Relaxed structures: La2SiBr2

In La2SiBr2, one La atom in 18 was replaced by Nd or Hf. All runs used one cell of 45 atoms, in which the atoms and the lattice relaxed.

La2SiBr2 (P-3m1), relaxed in r2SCAN+D3(BJ):
{"group": "P-3m1", "cell": {"a": 4.407, "c": 9.908}, "sites": [["Br", "2d", "1/3", "2/3", 0.3492], ["La", "2d", "1/3", "2/3", 0.8285], ["Si", "1a", 0, 0, 0]]}

La2SiBr2 (P-3m1), relaxed in rVV10:
{"group": "P-3m1", "cell": {"a": 4.434, "c": 9.823}, "sites": [["Br", "2d", "1/3", "2/3", 0.6452], ["La", "2d", "1/3", "2/3", 0.1736], ["Si", "1a", 0, 0, 0]]}

La2SiBr2 (P-3m1), relaxed in r2SCAN+D3(BJ)-ATM+SOC:
{"group": "P-3m1", "cell": {"a": 4.409, "c": 9.957}, "sites": [["Br", "2d", "1/3", "2/3", 0.6522], ["La", "2d", "1/3", "2/3", 0.1707], ["Si", "1a", 0, 0, 0]]}

Hf substituting for La in La2SiBr2 (P-3m1), 1 in 18, relaxed in r2SCAN+D3(BJ):
{"group": "R3m", "cell": {"a": 13.066, "c": 29.733}, "sites": [["Br", "3a", 0, 0, 0.1084], ["Br", "3a", 0, 0, 0.4392], ["Br", "3a", 0, 0, 0.7699], ["Br", "9b", 0.1867, 0.0934, 0.9987], ["Br", "9b", 0.2204, 0.4407, 0.0075], ["Br", "9b", 0.2216, 0.4433, 0.3396], ["Br", "18c", 0.0061, 0.3373, 0.7718], ["Hf", "3a", 0, 0, 0.9321], ["La", "3a", 0, 0, 0.2826], ["La", "3a", 0, 0, 0.6129], ["La", "9b", 0.2215, 0.4429, 0.1656], ["La", "9b", 0.2217, 0.4434, 0.4964], ["La", "9b", 0.222, 0.111, 0.1684], ["La", "18c", 0.0053, 0.3368, 0.6141], ["Si", "9b", 0.1048, 0.2095, 0.8894], ["Si", "9b", 0.1095, 0.5547, 0.2225], ["Si", "9b", 0.11, 0.555, 0.8916]]}

Hf substituting for La in La2SiBr2 (P-3m1), 1 in 18, relaxed in rVV10:
{"group": "R3m", "cell": {"a": 13.156, "c": 29.478}, "sites": [["Br", "3a", 0, 0, 0.1068], ["Br", "3a", 0, 0, 0.4374], ["Br", "3a", 0, 0, 0.7681], ["Br", "9b", 0.188, 0.094, 0.0009], ["Br", "9b", 0.2204, 0.4408, 0.0093], ["Br", "9b", 0.2217, 0.4434, 0.3413], ["Br", "18c", 0.0068, 0.3374, 0.7699], ["Hf", "3a", 0, 0, 0.9323], ["La", "3a", 0, 0, 0.2834], ["La", "3a", 0, 0, 0.6135], ["La", "9b", 0.2213, 0.4427, 0.1648], ["La", "9b", 0.2217, 0.4434, 0.4956], ["La", "9b", 0.2218, 0.1109, 0.1679], ["La", "18c", 0.0054, 0.3367, 0.6149], ["Si", "9b", 0.105, 0.21, 0.8893], ["Si", "9b", 0.1095, 0.5548, 0.2224], ["Si", "9b", 0.1098, 0.5549, 0.8917]]}

Hf substituting for La in La2SiBr2 (P-3m1), 1 in 18, relaxed in r2SCAN+D3(BJ)-ATM+SOC:
{"group": "R3m", "cell": {"a": 13.074, "c": 29.882}, "sites": [["Br", "3a", 0, 0, 0.1088], ["Br", "3a", 0, 0, 0.4397], ["Br", "3a", 0, 0, 0.7703], ["Br", "9b", 0.1867, 0.0933, 0.9982], ["Br", "9b", 0.2204, 0.4407, 0.0071], ["Br", "9b", 0.2216, 0.4433, 0.3392], ["Br", "18c", 0.0059, 0.3372, 0.7723], ["Hf", "3a", 0, 0, 0.9319], ["La", "3a", 0, 0, 0.2823], ["La", "3a", 0, 0, 0.6127], ["La", "9b", 0.2215, 0.443, 0.1659], ["La", "9b", 0.2217, 0.4435, 0.4967], ["La", "9b", 0.222, 0.111, 0.1686], ["La", "18c", 0.0053, 0.3368, 0.6139], ["Si", "9b", 0.1048, 0.2095, 0.8894], ["Si", "9b", 0.1095, 0.5547, 0.2226], ["Si", "9b", 0.11, 0.555, 0.8915]]}

Hf substituting for La in La2SiBr2 (P-3m1), 1 in 18, relaxed in HSE06+D3(BJ):
{"group": "R3m", "cell": {"a": 12.922, "c": 28.886}, "sites": [["Br", "3a", 0, 0, 0.1066], ["Br", "3a", 0, 0, 0.4372], ["Br", "3a", 0, 0, 0.7679], ["Br", "9b", 0.1862, 0.0931, 0.001], ["Br", "9b", 0.2204, 0.4408, 0.0096], ["Br", "9b", 0.2217, 0.4435, 0.3415], ["Br", "18c", 0.0074, 0.3376, 0.7695], ["Hf", "3a", 0, 0, 0.9332], ["La", "3a", 0, 0, 0.2839], ["La", "3a", 0, 0, 0.6138], ["La", "9b", 0.2213, 0.4426, 0.1644], ["La", "9b", 0.2217, 0.1109, 0.1677], ["La", "9b", 0.2217, 0.4435, 0.4953], ["La", "18c", 0.0055, 0.3368, 0.6153], ["Si", "9b", 0.1053, 0.2106, 0.8893], ["Si", "9b", 0.1095, 0.5548, 0.2223], ["Si", "9b", 0.1097, 0.5548, 0.8918]]}
